Relaxed structures: P63/mmc MoS2(0001) on Pnma GeS(100)

7 cells of MoS2(0001) on 4 of GeS(100), with [41-50] along [021]; the film is strained by +5.0% and −1.0% in the plane and −0.4% along its normal. The learned potential PET-MAD placed the film on the substrate, for up to three pairs of terminations. DFT then relaxed up to 6 Å on each side of the interface, with the rest of the substrate held and the rest of the film rigid, and the same atoms of each slab alone.

The strained slab of P63/mmc MoS2(0001) alone (28 Mo and 56 S atoms), relaxed in r2SCAN+rVV10:
84
Lattice="7.2042 4.4093 0 -7.2042 4.4093 0 0 0 34.56" pbc="T T F"
S -3.12 2.921 6.514
S -0.032 3.55 6.514
S 3.055 4.18 6.514
S 6.143 4.81 6.514
S -5.178 5.44 6.514
S -2.091 6.07 6.514
S 0.997 6.7 6.514
Mo -1.395 2.279 8.049
Mo 1.692 2.909 8.049
Mo 4.78 3.538 8.049
Mo -6.541 4.168 8.049
Mo -3.454 4.798 8.049
Mo -0.366 5.428 8.049
Mo 2.721 6.058 8.049
S -3.12 2.92 9.581
S -0.032 3.55 9.582
S 3.055 4.18 9.582
S 6.143 4.81 9.582
S -5.178 5.44 9.582
S -2.091 6.07 9.582
S 0.997 6.7 9.582
S 0.266 1.717 12.633
S 3.353 2.347 12.633
S -4.88 3.607 12.633
S -1.793 4.237 12.633
S 1.295 4.867 12.633
S 4.382 5.497 12.633
S -0.764 7.386 12.633
Mo -1.461 2.36 14.172
Mo 1.627 2.99 14.172
Mo 4.714 3.619 14.172
Mo -6.607 4.249 14.172
Mo -3.519 4.879 14.172
Mo -0.432 5.509 14.172
Mo 2.656 6.139 14.172
S 0.264 1.718 15.713
S 3.351 2.348 15.713
S -4.882 3.608 15.713
S -1.795 4.238 15.713
S 1.293 4.867 15.713
S 4.38 5.497 15.713
S -0.766 7.387 15.713
S -1.463 2.364 18.81
S 1.624 2.994 18.81
S 4.712 3.624 18.81
S -6.609 4.254 18.81
S -3.522 4.883 18.81
S -0.434 5.513 18.81
S 2.653 6.143 18.81
Mo 0.263 1.722 20.349
Mo 3.35 2.352 20.349
Mo -4.883 3.611 20.349
Mo -1.796 4.241 20.349
Mo 1.292 4.871 20.349
Mo 4.38 5.501 20.349
Mo -0.766 7.391 20.349
S -1.462 2.364 21.888
S 1.625 2.994 21.888
S 4.713 3.624 21.888
S -6.608 4.254 21.888
S -3.52 4.884 21.888
S -0.433 5.514 21.888
S 2.654 6.144 21.888
S 0.263 1.704 24.943
S 3.35 2.334 24.943
S -4.883 3.594 24.943
S -1.796 4.224 24.943
S 1.292 4.854 24.943
S 4.379 5.484 24.943
S -0.767 7.373 24.943
Mo -1.464 2.349 26.483
Mo 1.623 2.978 26.483
Mo 4.711 3.608 26.483
Mo -6.61 4.238 26.483
Mo -3.523 4.868 26.483
Mo -0.435 5.498 26.483
Mo 2.652 6.128 26.483
S 0.261 1.706 28.022
S 3.348 2.336 28.022
S -4.885 3.596 28.022
S -1.797 4.226 28.022
S 1.29 4.856 28.022
S 4.378 5.486 28.022
S -0.768 7.375 28.022
